Relaxed surfaces of Co4SiP3 (Pm)

Miller indices refer to the conventional cell with roughly a = 5.1 Å, b = 3.2 Å, c = 5.6 Å, beta = 90.0°. A slab's termination, or an adsorbate's site, needn't be the most stable one. Unless it was free, the lattice is the bulk crystal's, which may come from another functional.

A (011) slab (12 Co, 9 P and 3 Si atoms), relaxed in RPBE with the first 14 atoms held:
24
Lattice="5.0707 0 0 -0.0191 6.5088 0 0 0 21.5957" pbc="T T F"
P 3.455 0.276 5.809
Si 4.145 3.533 5.901
Co -0.005 1.574 6.671
Co 2.5 4.899 6.751
Co 2.558 2.169 6.892
Co 4.987 5.459 6.906
P 1.59 0.288 7.545
P 0.918 3.513 7.534
Si 4.121 2.027 8.604
P 3.499 5.277 8.602
Co 0.027 0.089 9.377
Co 2.505 3.415 9.419
Co 2.512 0.621 9.689
Co 5.057 3.902 9.704
P 0.941 1.988 10.41
P 1.51 5.272 10.451
Si 4.152 0.498 11.502
P 3.474 3.744 11.548
Co 2.445 1.864 12.135
Co 0.062 5.059 12.191
Co 0.022 2.429 12.337
Co 2.492 5.637 12.329
P 0.902 0.49 13.181
P 1.616 3.729 13.237

A (011) slab with H added as an adsorbate (12 Co, 1 H, 9 P and 3 Si atoms), relaxed in RPBE with the first 14 atoms held:
25
Lattice="5.0707 0 0 -0.0191 6.5088 0 0 0 21.5957" pbc="T T F"
P 1.621 3.697 5.829
P 0.899 0.452 5.884
Co 0.014 2.398 6.706
Co 2.503 5.606 6.719
Co 2.442 1.834 6.929
Co 0.071 5.029 6.884
P 3.482 3.714 7.536
Si 4.149 0.467 7.58
P 0.913 1.958 8.622
P 1.552 5.247 8.602
Co 2.512 0.621 9.407
Co 5.057 3.902 9.391
Co 0.027 0.089 9.719
Co 2.505 3.415 9.677
Si 4.091 2.014 10.433
P 3.529 5.249 10.418
P 1.614 0.263 11.508
P 0.912 3.48 11.621
Co 5.005 5.434 12.117
Co 2.576 2.133 12.217
Co 0.008 1.542 12.347
Co 2.525 4.874 12.299
P 3.487 0.238 13.189
Si 4.136 3.516 13.265
H 4.544 3.545 14.713

A (011) slab with H added as an adsorbate (12 Co, 1 H, 9 P and 3 Si atoms), relaxed in RPBE with the first 14 atoms held:
25
Lattice="5.0707 0 0 -0.0191 6.5088 0 0 0 21.5957" pbc="T T F"
P 1.621 3.697 5.829
P 0.899 0.452 5.884
Co 0.014 2.398 6.706
Co 2.503 5.606 6.719
Co 2.442 1.834 6.929
Co 0.071 5.029 6.884
P 3.482 3.714 7.536
Si 4.149 0.467 7.58
P 0.913 1.958 8.622
P 1.552 5.247 8.602
Co 2.512 0.621 9.407
Co 5.057 3.902 9.391
Co 0.027 0.089 9.719
Co 2.505 3.415 9.677
Si 4.093 2.019 10.434
P 3.528 5.254 10.419
P 1.545 0.283 11.52
P 0.893 3.51 11.536
Co 2.543 2.149 12.182
Co 4.981 5.445 12.214
Co 2.5 4.897 12.282
Co 5.052 1.6 12.402
P 3.458 0.28 13.181
Si 4.122 3.529 13.175
H 3.118 0.255 14.566
